Relaxed structures from a DFT study of Pb on Mo's site at the top of the slip by 1/2[11-1] on (112) in Mo (Im-3m)

They can include metastable forms and reference structures, such as a clean host or a free molecule. Learned potentials proposed many of the starting structures, and made any amorphous part.

A guest at one site (Mo101Pb), relaxed in r2SCAN with the slip held:
102
Lattice="0 -8.9119 0 8.1861 4.4559 0 0.6458 -2.228 22.0509" pbc="T T T"
Mo 0.91 -6.686 0.541
Mo 3.638 -6.684 0.54
Mo 0.91 -2.228 0.539
Mo 3.636 -2.228 0.54
Mo 6.367 -2.229 0.54
Mo 6.368 2.23 0.539
Mo 1.817 -4.456 1.822
Mo 4.549 -4.457 1.827
Mo 7.275 -4.457 1.822
Mo 1.82 0 1.827
Mo 4.549 0.001 1.821
Mo 7.277 0.001 1.823
Mo 2.731 -6.688 3.11
Mo 2.731 -2.225 3.11
Mo 5.457 -2.227 3.109
Mo 8.185 -2.229 3.107
Mo 5.457 2.227 3.111
Mo 8.183 2.231 3.107
Mo 0.909 -8.912 4.391
Mo 0.908 -4.456 4.389
Mo 3.635 -4.455 4.385
Mo 6.372 -4.456 4.408
Mo 3.641 0 4.391
Mo 6.365 -0.001 4.393
Mo 1.818 -6.678 5.673
Mo 4.55 -6.681 5.686
Mo 1.817 -2.232 5.673
Mo 4.552 -2.231 5.687
Mo 7.274 -2.241 5.668
Mo 7.276 2.24 5.669
Mo 2.726 -4.456 6.933
Mo 5.41 -4.455 6.94
Mo 2.757 -0.001 6.917
Mo 8.18 0 6.928
Mo 8.18 -4.455 6.971
Mo 5.492 0 6.957
Mo 0.892 -6.635 8.227
Mo 0.892 -2.277 8.225
Mo 3.655 -2.212 8.25
Mo 6.369 -2.248 8.243
Mo 6.367 2.249 8.241
Mo 3.654 -6.7 8.254
Mo 1.805 -4.451 9.481
Mo 4.461 -4.455 9.525
Mo 7.058 -4.462 9.53
Mo 4.789 0.005 9.52
Pb 1.837 -8.916 9.591
Mo 7.337 0 9.555
Mo 7.019 -2.205 11.049
Mo 1.523 -6.58 11.07
Mo 4.319 -6.642 11.06
Mo 1.513 -2.335 11.073
Mo 4.316 -2.267 11.058
Mo 7.014 2.205 11.053
Mo 2.476 -4.456 12.339
Mo 5.205 -4.455 12.319
Mo 5.178 0 12.302
Mo 2.473 -8.91 12.365
Mo 7.912 -4.457 12.352
Mo 7.918 -0.002 12.358
Mo 0.645 -6.675 13.618
Mo 3.381 -6.679 13.623
Mo 6.099 -6.691 13.626
Mo 0.644 -2.235 13.619
Mo 3.379 -2.233 13.622
Mo 6.099 -2.223 13.624
Mo 1.56 -8.911 14.887
Mo 1.557 -4.457 14.893
Mo 4.287 -4.456 14.889
Mo 7.014 -4.454 14.879
Mo 4.281 -0.002 14.882
Mo 7.005 0 14.885
Mo 2.464 -6.685 16.174
Mo 5.195 -6.683 16.176
Mo 2.463 -2.227 16.174
Mo 5.194 -2.228 16.175
Mo 7.923 -2.23 16.174
Mo 7.923 2.23 16.174
Mo 0.644 -8.912 17.457
Mo 3.375 -8.911 17.457
Mo 0.644 -4.455 17.458
Mo 3.376 -4.456 17.46
Mo 6.105 -4.457 17.461
Mo 6.102 -0.001 17.457
Mo 1.555 -6.683 18.743
Mo 4.284 -6.684 18.742
Mo 7.014 -6.685 18.745
Mo 1.555 -2.227 18.742
Mo 4.284 -2.229 18.742
Mo 7.012 -2.228 18.744
Mo 2.464 -8.91 20.026
Mo 2.465 -4.456 20.027
Mo 5.195 -4.458 20.026
Mo 7.923 -4.456 20.025
Mo 5.193 0.001 20.025
Mo 7.921 -0.001 20.026
Mo 0.646 -6.684 21.307
Mo 3.375 -6.684 21.308
Mo 6.101 -6.683 21.307
Mo 0.647 -2.228 21.311
Mo 3.375 -2.228 21.308
Mo 6.103 -2.229 21.31

A guest at one site (Mo101Pb), relaxed in r2SCAN with the slip held:
102
Lattice="0 -8.9119 0 8.1861 4.4559 0 0.6458 -2.228 22.0509" pbc="T T T"
Mo 0.91 -6.685 0.54
Mo 3.64 -6.684 0.533
Mo 0.907 -2.228 0.536
Mo 3.641 -2.228 0.54
Mo 6.364 -2.228 0.535
Mo 6.367 2.229 0.537
Mo 1.821 -4.458 1.822
Mo 4.544 -4.457 1.82
Mo 7.277 -4.454 1.82
Mo 1.822 0.001 1.824
Mo 4.545 0.002 1.821
Mo 7.278 -0.002 1.82
Mo 2.725 -6.684 3.109
Mo 2.728 -2.229 3.103
Mo 5.468 -2.227 3.119
Mo 8.179 -2.228 3.098
Mo 5.457 2.228 3.11
Mo 8.187 2.228 3.107
Mo 0.91 -8.921 4.386
Mo 0.91 -4.447 4.386
Mo 3.644 -4.449 4.385
Mo 6.361 -4.449 4.385
Mo 3.644 -0.008 4.387
Mo 6.361 -0.006 4.384
Mo 1.834 -6.684 5.624
Mo 4.559 -6.684 5.677
Mo 1.827 -2.228 5.671
Mo 4.522 -2.227 5.675
Mo 7.282 -2.229 5.697
Mo 7.264 2.228 5.667
Mo 5.459 -4.455 6.937
Mo 8.171 -4.511 6.925
Mo 5.461 0 6.938
Mo 8.17 0.055 6.923
Mo 2.742 -4.468 6.962
Mo 2.741 0.012 6.96
Mo 3.747 -6.683 8.247
Mo 3.646 -2.228 8.22
Mo 6.244 -2.228 8.24
Mo 0.924 -2.227 8.252
Mo 6.382 2.228 8.253
Pb 0.887 -6.685 8.362
Mo 7.222 -4.472 9.525
Mo 7.225 0.011 9.527
Mo 4.544 -4.458 9.555
Mo 1.867 -4.326 9.577
Mo 1.885 -0.122 9.585
Mo 4.543 0 9.553
Mo 4.235 -2.227 11.018
Mo 7.03 2.23 11.042
Mo 1.651 -6.676 11.081
Mo 4.316 -6.687 11.08
Mo 1.517 -2.23 11.105
Mo 6.956 -2.233 11.062
Mo 2.465 -8.899 12.337
Mo 2.468 -4.469 12.336
Mo 5.191 -4.463 12.333
Mo 7.922 -4.442 12.332
Mo 5.198 0.006 12.334
Mo 7.917 -0.013 12.332
Mo 0.651 -6.684 13.604
Mo 3.385 -6.686 13.628
Mo 6.112 -6.683 13.623
Mo 0.64 -2.228 13.636
Mo 3.367 -2.227 13.616
Mo 6.091 -2.228 13.595
Mo 1.555 -8.908 14.891
Mo 1.553 -4.459 14.89
Mo 4.286 -4.455 14.89
Mo 7.013 -4.45 14.884
Mo 4.285 0 14.888
Mo 7.012 -0.007 14.886
Mo 2.463 -6.683 16.168
Mo 5.199 -6.685 16.174
Mo 2.466 -2.227 16.17
Mo 5.193 -2.229 16.169
Mo 7.92 -2.227 16.163
Mo 7.922 2.228 16.173
Mo 0.644 -8.911 17.456
Mo 3.376 -8.914 17.458
Mo 0.645 -4.455 17.457
Mo 3.375 -4.456 17.456
Mo 6.103 -4.454 17.457
Mo 6.104 -0.001 17.455
Mo 1.556 -6.684 18.738
Mo 4.284 -6.684 18.739
Mo 7.012 -6.684 18.742
Mo 1.555 -2.229 18.738
Mo 4.285 -2.228 18.739
Mo 7.012 -2.227 18.741
Mo 2.464 -8.912 20.022
Mo 2.465 -4.456 20.024
Mo 5.193 -4.456 20.022
Mo 7.925 -4.456 20.024
Mo 5.191 0 20.025
Mo 7.923 0 20.023
Mo 0.646 -6.685 21.307
Mo 3.373 -6.684 21.303
Mo 6.106 -6.683 21.303
Mo 0.646 -2.227 21.306
Mo 3.372 -2.229 21.303
Mo 6.105 -2.229 21.303

A guest at one site (Mo101Pb), relaxed in r2SCAN with the slip held:
102
Lattice="0 -8.9119 0 8.1861 4.4559 0 0.6458 -2.228 22.0509" pbc="T T T"
Mo 0.91 -6.686 0.533
Mo 3.641 -6.685 0.536
Mo 0.909 -2.226 0.533
Mo 3.641 -2.227 0.536
Mo 6.364 -2.227 0.533
Mo 6.364 2.227 0.533
Mo 1.817 -4.455 1.822
Mo 4.549 -4.457 1.819
Mo 7.285 -4.456 1.829
Mo 1.813 0.001 1.806
Mo 4.546 -0.001 1.819
Mo 7.276 0 1.825
Mo 2.729 -6.674 3.096
Mo 2.73 -2.239 3.095
Mo 5.466 -2.237 3.102
Mo 8.177 -2.235 3.096
Mo 5.466 2.236 3.101
Mo 8.177 2.237 3.095
Mo 3.66 0.001 4.31
Mo 0.902 -8.914 4.401
Mo 0.9 -4.456 4.388
Mo 3.649 -4.456 4.388
Mo 6.337 -4.456 4.397
Mo 6.381 0.001 4.392
Mo 1.801 -6.608 5.64
Mo 1.801 -2.302 5.64
Mo 4.563 -6.69 5.697
Mo 4.561 -2.222 5.694
Mo 7.281 -2.225 5.678
Mo 7.28 2.223 5.678
Mo 8.088 -4.456 6.944
Mo 2.732 -4.455 6.967
Mo 5.454 -4.455 6.96
Pb 2.729 -0.002 6.983
Mo 5.551 -0.001 6.975
Mo 8.19 0 6.97
Mo 0.899 -6.686 8.248
Mo 0.887 -2.226 8.25
Mo 3.655 -6.604 8.307
Mo 3.661 -2.308 8.313
Mo 6.363 -2.228 8.268
Mo 6.365 2.228 8.271
Mo 7.266 -4.449 9.548
Mo 4.54 0.001 9.547
Mo 1.76 -8.917 9.624
Mo 1.807 -4.455 9.554
Mo 4.584 -4.458 9.552
Mo 7.33 -0.002 9.555
Mo 1.554 -6.671 11.058
Mo 4.293 -6.697 11.06
Mo 1.567 -2.244 11.059
Mo 4.281 -2.217 11.062
Mo 7.006 -2.234 11.053
Mo 7.002 2.24 11.05
Mo 2.46 -8.911 12.345
Mo 2.466 -4.458 12.335
Mo 5.188 -4.456 12.334
Mo 7.928 -4.457 12.321
Mo 5.199 0.003 12.316
Mo 7.922 -0.001 12.328
Mo 0.642 -6.685 13.615
Mo 3.377 -6.686 13.615
Mo 6.106 -6.684 13.616
Mo 0.642 -2.228 13.614
Mo 3.377 -2.224 13.615
Mo 6.103 -2.229 13.615
Mo 1.554 -8.912 14.885
Mo 1.557 -4.455 14.883
Mo 4.287 -4.456 14.888
Mo 7.011 -4.457 14.883
Mo 4.285 0 14.888
Mo 7.011 0 14.881
Mo 2.464 -6.683 16.168
Mo 5.194 -6.684 16.166
Mo 2.463 -2.229 16.167
Mo 5.194 -2.227 16.169
Mo 7.923 -2.228 16.168
Mo 7.925 2.228 16.169
Mo 0.645 -8.911 17.454
Mo 3.375 -8.909 17.452
Mo 0.644 -4.457 17.452
Mo 3.374 -4.457 17.452
Mo 6.105 -4.457 17.453
Mo 6.105 -0.001 17.452
Mo 1.555 -6.684 18.737
Mo 4.286 -6.684 18.737
Mo 7.012 -6.684 18.736
Mo 1.557 -2.227 18.737
Mo 4.284 -2.229 18.733
Mo 7.01 -2.228 18.739
Mo 2.465 -8.913 20.021
Mo 2.464 -4.455 20.019
Mo 5.192 -4.457 20.018
Mo 7.924 -4.457 20.019
Mo 5.191 0.001 20.018
Mo 7.925 0.001 20.018
Mo 0.646 -6.683 21.302
Mo 3.373 -6.683 21.302
Mo 6.105 -6.684 21.305
Mo 0.642 -2.229 21.302
Mo 3.375 -2.229 21.306
Mo 6.106 -2.228 21.297

A guest at one site (Mo101Pb), relaxed in r2SCAN with the slip held:
102
Lattice="0 -8.9119 0 8.1861 4.4559 0 0.6458 -2.228 22.0509" pbc="T T T"
Pb 0.91 -6.683 0.543
Mo 3.73 -6.684 0.55
Mo 0.909 -2.228 0.544
Mo 3.64 -2.229 0.538
Mo 6.275 -2.228 0.539
Mo 6.365 2.229 0.552
Mo 4.543 -4.453 1.85
Mo 7.262 -4.45 1.836
Mo 4.541 -0.002 1.848
Mo 7.263 -0.005 1.837
Mo 1.839 -4.379 1.878
Mo 1.839 -0.079 1.878
Mo 2.729 -6.683 3.131
Mo 2.74 -2.227 3.137
Mo 5.443 -2.228 3.137
Mo 5.488 2.228 3.128
Mo 8.176 2.228 3.139
Mo 8.168 -2.229 3.211
Mo 0.909 -8.924 4.432
Mo 3.646 -4.464 4.428
Mo 6.359 -4.464 4.426
Mo 0.91 -4.443 4.431
Mo 3.647 0.008 4.429
Mo 6.359 0.008 4.424
Mo 1.825 -6.685 5.719
Mo 4.539 -6.684 5.696
Mo 1.823 -2.228 5.703
Mo 4.549 -2.228 5.702
Mo 7.275 -2.227 5.71
Mo 7.276 2.227 5.707
Mo 2.728 -4.458 6.978
Mo 5.46 -4.454 6.977
Mo 8.184 -4.455 6.976
Mo 2.729 0.001 6.98
Mo 5.46 -0.002 6.978
Mo 8.184 -0.001 6.974
Mo 0.908 -6.684 8.258
Mo 3.645 -6.683 8.263
Mo 0.909 -2.228 8.264
Mo 3.637 -2.228 8.265
Mo 6.366 -2.228 8.271
Mo 6.364 2.227 8.257
Mo 1.82 -8.908 9.536
Mo 1.818 -4.457 9.541
Mo 4.546 -4.457 9.539
Mo 7.275 -4.457 9.545
Mo 4.549 -0.002 9.545
Mo 7.278 0.001 9.543
Mo 1.553 -6.682 11.039
Mo 4.278 -6.682 11.041
Mo 1.56 -2.227 11.037
Mo 4.288 -2.231 11.039
Mo 7.009 -2.227 11.042
Mo 7.016 2.225 11.038
Mo 2.464 -8.914 12.308
Mo 2.464 -4.454 12.317
Mo 5.193 -4.456 12.314
Mo 7.925 -4.457 12.314
Mo 5.191 0 12.319
Mo 7.925 0.002 12.315
Mo 0.645 -6.685 13.601
Mo 3.373 -6.683 13.597
Mo 6.104 -6.683 13.596
Mo 0.645 -2.227 13.6
Mo 3.374 -2.229 13.598
Mo 6.106 -2.228 13.598
Mo 1.557 -8.912 14.869
Mo 1.554 -4.456 14.867
Mo 4.288 -4.456 14.87
Mo 7.009 -4.456 14.868
Mo 4.285 0 14.86
Mo 7.011 0 14.867
Mo 7.923 2.231 16.15
Mo 2.467 -6.684 16.154
Mo 5.19 -6.685 16.151
Mo 2.467 -2.228 16.153
Mo 5.19 -2.227 16.152
Mo 7.924 -2.23 16.151
Mo 0.639 -8.912 17.425
Mo 3.374 -8.913 17.435
Mo 0.644 -4.455 17.443
Mo 3.375 -4.456 17.438
Mo 6.111 -4.456 17.448
Mo 6.104 0 17.444
Mo 1.556 -6.673 18.714
Mo 4.293 -6.676 18.72
Mo 7.004 -6.674 18.717
Mo 1.554 -2.24 18.715
Mo 4.293 -2.236 18.721
Mo 7.005 -2.237 18.716
Mo 2.484 -8.912 19.926
Mo 2.476 -4.455 20.006
Mo 5.165 -4.456 20.018
Mo 7.92 -4.456 20.015
Mo 5.207 0 20.006
Mo 7.91 -0.001 20.009
Mo 3.389 -6.69 21.307
Mo 6.108 -6.688 21.294
Mo 0.627 -6.605 21.26
Mo 0.626 -2.305 21.262
Mo 3.388 -2.222 21.306
Mo 6.109 -2.226 21.295

A guest at one site (Mo101Pb), relaxed in r2SCAN with the slip held:
102
Lattice="0 -8.9119 0 8.1861 4.4559 0 0.6458 -2.228 22.0509" pbc="T T T"
Mo 6.352 -2.22 0.549
Mo 6.353 2.221 0.549
Mo 0.929 -6.764 0.593
Mo 3.632 -6.686 0.561
Mo 0.929 -2.15 0.591
Mo 3.633 -2.225 0.563
Mo 1.822 -4.456 1.841
Mo 4.578 -4.456 1.839
Mo 1.831 0.001 1.848
Mo 7.266 -4.456 1.851
Mo 4.534 0.001 1.851
Mo 7.257 -0.001 1.926
Mo 2.737 -6.674 3.141
Mo 2.738 -2.238 3.141
Mo 5.449 -2.237 3.139
Mo 8.185 -2.24 3.145
Mo 5.449 2.236 3.137
Mo 8.186 2.241 3.143
Mo 0.913 -8.913 4.416
Mo 0.915 -4.456 4.434
Mo 3.63 -4.455 4.409
Mo 6.366 -4.457 4.42
Mo 3.638 -0.001 4.416
Mo 6.368 0.002 4.423
Mo 1.819 -6.681 5.706
Mo 4.55 -6.685 5.706
Mo 1.819 -2.23 5.707
Mo 4.551 -2.227 5.707
Mo 7.274 -2.228 5.704
Mo 7.274 2.228 5.704
Mo 2.733 -4.457 6.973
Mo 5.455 -4.456 6.97
Mo 8.187 -4.456 6.974
Mo 2.731 0.001 6.975
Mo 5.456 0 6.981
Mo 8.183 0 6.972
Mo 0.908 -6.682 8.258
Mo 3.637 -6.682 8.263
Mo 0.912 -2.23 8.258
Mo 3.637 -2.231 8.263
Mo 6.367 -2.23 8.265
Mo 6.368 2.231 8.264
Mo 1.821 -8.913 9.532
Mo 1.813 -4.456 9.535
Mo 4.546 -4.457 9.538
Mo 7.276 -4.459 9.534
Mo 4.552 0.001 9.534
Mo 7.279 0.004 9.54
Mo 1.553 -6.687 11.03
Mo 4.28 -6.685 11.037
Mo 1.555 -2.225 11.036
Mo 4.286 -2.227 11.033
Mo 7.019 -2.228 11.035
Mo 7.011 2.229 11.038
Mo 2.464 -8.915 12.307
Mo 2.465 -4.454 12.305
Mo 5.195 -4.453 12.307
Mo 7.92 -4.454 12.312
Mo 5.194 -0.002 12.307
Mo 7.924 -0.001 12.312
Mo 0.649 -6.684 13.598
Mo 3.376 -6.684 13.589
Mo 6.101 -6.684 13.596
Mo 0.644 -2.228 13.596
Mo 3.377 -2.228 13.6
Mo 6.099 -2.227 13.597
Mo 1.558 -8.912 14.866
Mo 1.557 -4.456 14.866
Mo 4.281 -4.457 14.864
Mo 7.013 -4.454 14.863
Mo 4.282 0.002 14.864
Mo 7.013 -0.003 14.864
Mo 2.464 -6.686 16.147
Mo 2.466 -2.227 16.15
Mo 7.917 -2.228 16.137
Mo 5.193 -6.683 16.154
Mo 5.202 -2.229 16.161
Mo 7.919 2.229 16.155
Mo 0.646 -8.925 17.427
Mo 3.383 -8.92 17.433
Mo 0.647 -4.444 17.426
Mo 3.382 -4.447 17.431
Mo 6.094 -4.446 17.429
Mo 6.095 -0.01 17.429
Mo 1.575 -6.682 18.645
Mo 4.298 -6.684 18.72
Mo 7.001 -6.685 18.722
Mo 1.566 -2.228 18.719
Mo 4.254 -2.228 18.732
Mo 7.01 -2.228 18.729
Mo 2.479 -8.905 20.021
Mo 2.48 -4.464 20.022
Mo 5.199 -4.459 20.008
Mo 7.902 -4.534 19.979
Mo 5.199 0.003 20.01
Mo 7.903 0.08 19.977
Pb 0.646 -6.684 21.311
Mo 3.466 -6.684 21.315
Mo 6.1 -6.683 21.318
Mo 0.646 -2.228 21.311
Mo 3.378 -2.229 21.304
Mo 6.012 -2.228 21.306
